Relaxed surfaces of Cu3Ag (Pm-3m)

Miller indices refer to the conventional cell with roughly a = 3.8 Å. A slab's termination, or an adsorbate's site, needn't be the most stable one. Unless it was free, the lattice is the bulk crystal's, which may come from another functional.

A (111) slab (4 Ag and 12 Cu atoms), relaxed in RPBE:
16
Lattice="5.408 0 0 2.704 4.6835 0 0 0 21.0234" pbc="T T F"
Ag 0 0 7.083
Cu 2.704 0.049 7.316
Cu 1.395 2.317 7.316
Cu 4.013 2.317 7.316
Cu 1.321 0.762 9.411
Cu 4.087 0.762 9.411
Cu 2.704 3.159 9.411
Ag 5.408 3.122 9.462
Cu 5.408 1.525 11.612
Ag 2.704 1.561 11.561
Cu 4.025 3.921 11.612
Cu 6.791 3.921 11.612
Cu 4.099 2.366 13.708
Cu 6.717 2.366 13.708
Cu 5.408 4.634 13.708
Ag 0 0 13.94

A (111) slab with N added as an adsorbate (4 Ag, 12 Cu and 1 N atoms), relaxed in RPBE with the first 8 atoms held:
17
Lattice="5.408 0 0 2.704 4.6835 0 0 0 21.0234" pbc="T T F"
Ag 0 0 5.833
Cu 2.704 0.049 6.066
Cu 1.395 2.317 6.066
Cu 4.013 2.317 6.066
Cu 1.321 0.762 8.161
Cu 4.087 0.762 8.161
Ag 5.408 3.122 8.212
Cu 2.704 3.159 8.161
Ag 2.704 1.561 10.316
Cu 5.408 1.542 10.374
Cu 4.04 3.912 10.374
Cu 6.776 3.912 10.374
Cu 4.15 2.396 12.557
Cu 6.666 2.396 12.557
Cu 5.408 4.575 12.557
Ag 0 0 12.7
N 2.704 1.561 13.348

A (111) slab with N added as an adsorbate (4 Ag, 12 Cu and 1 N atoms), relaxed in RPBE with the first 8 atoms held:
17
Lattice="5.408 0 0 2.704 4.6835 0 0 0 21.0234" pbc="T T F"
Ag 0 0 5.833
Cu 2.704 0.049 6.066
Cu 1.395 2.317 6.066
Cu 4.013 2.317 6.066
Cu 1.321 0.762 8.161
Cu 4.087 0.762 8.161
Ag 5.408 3.122 8.212
Cu 2.704 3.159 8.161
Ag 2.704 1.561 10.342
Cu 5.408 1.522 10.356
Cu 4.024 3.921 10.356
Cu 6.794 3.922 10.356
Cu 2.707 0.036 12.547
Cu 1.386 2.322 12.547
Cu 4.026 2.321 12.547
Ag 2.707 4.682 12.673
N 5.41 3.121 13.481

A (111) slab with H added as an adsorbate (12 Ag, 36 Cu and 1 H atoms), relaxed in RPBE with the first 24 atoms held:
49
Lattice="8.112 4.6835 0 0 9.3669 0 0 0 21.0234" pbc="T T F"
Ag 0 0 5.833
Ag 2.704 4.683 5.833
Ag 5.408 9.367 5.833
Cu 1.395 2.317 6.066
Cu 4.013 2.317 6.066
Cu 0 4.733 6.066
Cu 5.408 4.733 6.066
Cu 1.309 7.001 6.066
Cu 4.099 7.001 6.066
Cu 6.717 7.001 6.066
Cu 2.704 9.416 6.066
Cu 6.803 11.684 6.066
Cu 1.321 0.762 8.161
Ag 0 3.122 8.212
Ag 5.408 3.122 8.212
Cu 2.704 3.159 8.161
Cu 1.383 5.446 8.161
Cu 4.025 5.446 8.161
Cu 6.791 5.446 8.161
Cu 0 7.842 8.161
Ag 2.704 7.806 8.212
Cu 5.408 7.842 8.161
Cu 4.087 10.129 8.161
Cu 6.729 10.129 8.161
Ag 2.718 1.569 10.338
Ag 5.408 6.229 10.337
Ag 8.098 10.936 10.338
Cu 0.003 1.531 10.371
Cu 1.377 3.921 10.371
Cu 4.018 3.925 10.356
Cu 6.798 3.925 10.356
Cu 2.701 6.214 10.371
Cu 1.327 8.604 10.371
Cu 4.084 8.6 10.371
Cu 6.732 8.6 10.371
Cu 5.408 10.884 10.356
Cu 1.314 2.378 12.475
Cu 4.092 2.363 12.511
Cu 5.408 4.642 12.511
Cu 4.005 7.041 12.475
Cu 6.811 7.041 12.475
Cu 1.39 7.061 12.475
Cu 2.716 9.316 12.475
Cu 8.1 9.316 12.475
Cu 6.723 11.73 12.511
Ag 0.025 0.014 12.68
Ag 2.679 4.698 12.68
Ag 5.408 9.339 12.68
H 5.408 3.123 13.381

A (111) slab with H added as an adsorbate (12 Ag, 36 Cu and 1 H atoms), relaxed in RPBE with the first 24 atoms held:
49
Lattice="8.112 4.6835 0 0 9.3669 0 0 0 21.0234" pbc="T T F"
Ag 0 0 5.833
Ag 2.704 4.683 5.833
Ag 5.408 9.367 5.833
Cu 1.395 2.317 6.066
Cu 4.013 2.317 6.066
Cu 0 4.733 6.066
Cu 5.408 4.733 6.066
Cu 1.309 7.001 6.066
Cu 4.099 7.001 6.066
Cu 6.717 7.001 6.066
Cu 2.704 9.416 6.066
Cu 6.803 11.684 6.066
Cu 1.321 0.762 8.161
Ag 0 3.122 8.212
Ag 5.408 3.122 8.212
Cu 2.704 3.159 8.161
Cu 1.383 5.446 8.161
Cu 4.025 5.446 8.161
Cu 6.791 5.446 8.161
Cu 0 7.842 8.161
Ag 2.704 7.806 8.212
Cu 5.408 7.842 8.161
Cu 4.087 10.129 8.161
Cu 6.729 10.129 8.161
Ag 2.704 1.561 10.315
Ag 0 6.245 10.282
Ag 5.408 6.245 10.315
Cu 0 1.514 10.369
Cu 1.367 3.927 10.393
Cu 4.015 3.926 10.369
Cu 2.691 6.22 10.393
Cu 1.324 8.588 10.393
Cu 4.097 8.61 10.369
Cu 6.745 8.61 10.393
Cu 5.421 10.903 10.393
Cu 6.788 13.271 10.393
Cu 1.305 2.385 12.463
Cu 5.422 4.621 12.463
Cu 0 4.685 12.539
Cu 1.35 7.024 12.539
Cu 3.995 7.045 12.463
Cu 6.807 7.068 12.463
Cu 2.69 9.304 12.463
Cu 4.117 11.728 12.463
Cu 6.762 11.708 12.539
Ag 0 0.033 12.703
Ag 2.733 4.667 12.703
Ag 5.379 9.35 12.703
H 0 6.245 13.371

A (111) slab with H added as an adsorbate (12 Ag, 36 Cu and 1 H atoms), relaxed in RPBE with the first 24 atoms held:
49
Lattice="8.112 4.6835 0 0 9.3669 0 0 0 21.0234" pbc="T T F"
Ag 0 0 5.833
Ag 2.704 4.683 5.833
Ag 5.408 9.367 5.833
Cu 1.395 2.317 6.066
Cu 4.013 2.317 6.066
Cu 0 4.733 6.066
Cu 5.408 4.733 6.066
Cu 1.309 7.001 6.066
Cu 4.099 7.001 6.066
Cu 6.717 7.001 6.066
Cu 2.704 9.416 6.066
Cu 6.803 11.684 6.066
Cu 1.321 0.762 8.161
Ag 0 3.122 8.212
Ag 5.408 3.122 8.212
Cu 2.704 3.159 8.161
Cu 1.383 5.446 8.161
Cu 4.025 5.446 8.161
Cu 6.791 5.446 8.161
Cu 0 7.842 8.161
Ag 2.704 7.806 8.212
Cu 5.408 7.842 8.161
Cu 4.087 10.129 8.161
Cu 6.729 10.129 8.161
Cu 0 1.509 10.335
Ag 2.69 1.563 10.338
Ag 0 6.245 10.308
Ag 5.422 6.247 10.338
Cu 1.372 3.91 10.387
Cu 4.02 3.92 10.368
Cu 6.794 3.923 10.383
Cu 2.708 6.208 10.365
Cu 1.318 8.606 10.383
Cu 4.092 8.603 10.368
Cu 6.74 8.593 10.387
Cu 5.404 10.891 10.365
Cu 1.29 2.369 12.511
Cu 4.088 2.362 12.47
Cu 5.393 4.613 12.468
Cu 0 4.694 12.476
Cu 4.024 7.046 12.47
Cu 1.399 7.052 12.465
Cu 6.822 7.052 12.511
Cu 2.719 9.296 12.468
Cu 6.713 11.735 12.465
Ag 2.703 4.69 12.689
Ag 0 9.344 12.734
Ag 5.409 9.374 12.689
H 0 1.896 13.528

A (111) slab with CO added as an adsorbate (4 Ag, 1 C, 12 Cu and 1 O atoms), relaxed in RPBE with the first 8 atoms held:
18
Lattice="5.408 0 0 2.704 4.6835 0 0 0 21.0234" pbc="T T F"
Ag 0 0 5.833
Cu 2.704 0.049 6.066
Cu 1.395 2.317 6.066
Cu 4.013 2.317 6.066
Cu 1.321 0.762 8.161
Cu 4.087 0.762 8.161
Ag 5.408 3.122 8.212
Cu 2.704 3.159 8.161
Ag 2.702 1.559 10.277
Cu 5.406 1.54 10.386
Cu 4.038 3.909 10.387
Cu 6.775 3.91 10.385
Cu 4.073 2.348 12.525
Cu 6.729 2.351 12.521
Cu 5.404 4.649 12.523
Ag 8.107 4.678 12.64
C 2.7 1.556 13.889
O 2.694 1.556 15.07

A (111) slab with CO added as an adsorbate (4 Ag, 1 C, 12 Cu and 1 O atoms), relaxed in RPBE with the first 8 atoms held:
18
Lattice="5.408 0 0 2.704 4.6835 0 0 0 21.0234" pbc="T T F"
Ag 0 0 5.833
Cu 2.704 0.049 6.066
Cu 1.395 2.317 6.066
Cu 4.013 2.317 6.066
Cu 1.321 0.762 8.161
Cu 4.087 0.762 8.161
Ag 5.408 3.122 8.212
Cu 2.704 3.159 8.161
Cu 5.407 1.532 10.34
Cu 4.026 3.923 10.34
Cu 6.788 3.923 10.34
Ag 2.703 1.565 10.378
Cu 4.079 2.363 12.536
Cu 6.735 2.362 12.536
Cu 5.407 4.663 12.535
Ag 5.406 0.007 12.617
C 5.408 3.129 13.914
O 5.408 3.131 15.097

A (111) slab with CO added as an adsorbate (4 Ag, 1 C, 12 Cu and 1 O atoms), relaxed in RPBE with the first 8 atoms held:
18
Lattice="5.408 0 0 2.704 4.6835 0 0 0 21.0234" pbc="T T F"
Ag 0 0 5.833
Cu 2.704 0.049 6.066
Cu 1.395 2.317 6.066
Cu 4.013 2.317 6.066
Cu 1.321 0.762 8.161
Cu 4.087 0.762 8.161
Ag 5.408 3.122 8.212
Cu 2.704 3.159 8.161
Ag 2.705 1.562 10.31
Cu 6.797 3.924 10.339
Cu 5.383 1.542 10.375
Cu 4.027 3.891 10.375
Cu 6.685 2.37 12.404
Cu 5.395 4.605 12.404
Cu 4.039 2.332 12.595
Ag 8.099 4.676 12.64
C 3.813 2.202 14.453
O 3.711 2.142 15.601
